Relaxed surfaces of HfNTe (P2/c)

Miller indices refer to the conventional cell with roughly a = 5.5 Å, b = 9.5 Å, c = 5.5 Å, beta = 96.2°. A slab's termination, or an adsorbate's site, needn't be the most stable one. Unless it was free, the lattice is the bulk crystal's, which may come from another functional.

A (010) slab (8 Hf, 8 N and 8 Te atoms), relaxed in r2SCAN:
24
Lattice="5.4594 0 0 -0.5176 5.4478 0 0 0 31.5651" pbc="T T F"
Te 3.068 0.937 7.498
Te 4.604 4.511 7.498
Hf 1.365 0 9.865
Hf 3.836 2.724 9.854
N -0.122 1.371 10.484
N 2.334 4.076 10.484
N 2.609 1.372 10.955
N 5.062 4.076 10.955
Hf 4.095 0 11.576
Hf 1.106 2.724 11.584
Te 0.344 0.945 13.942
Te 1.868 4.503 13.942
Te 3.074 0.945 17.623
Te 4.597 4.503 17.623
Hf 1.365 0 19.989
Hf 3.836 2.724 19.981
N -0.121 1.372 20.61
N 2.333 4.076 20.61
N 2.608 1.371 21.081
N 5.063 4.076 21.081
Hf 4.095 0 21.7
Hf 1.106 2.724 21.711
Te 0.338 0.937 24.067
Te 1.874 4.511 24.067
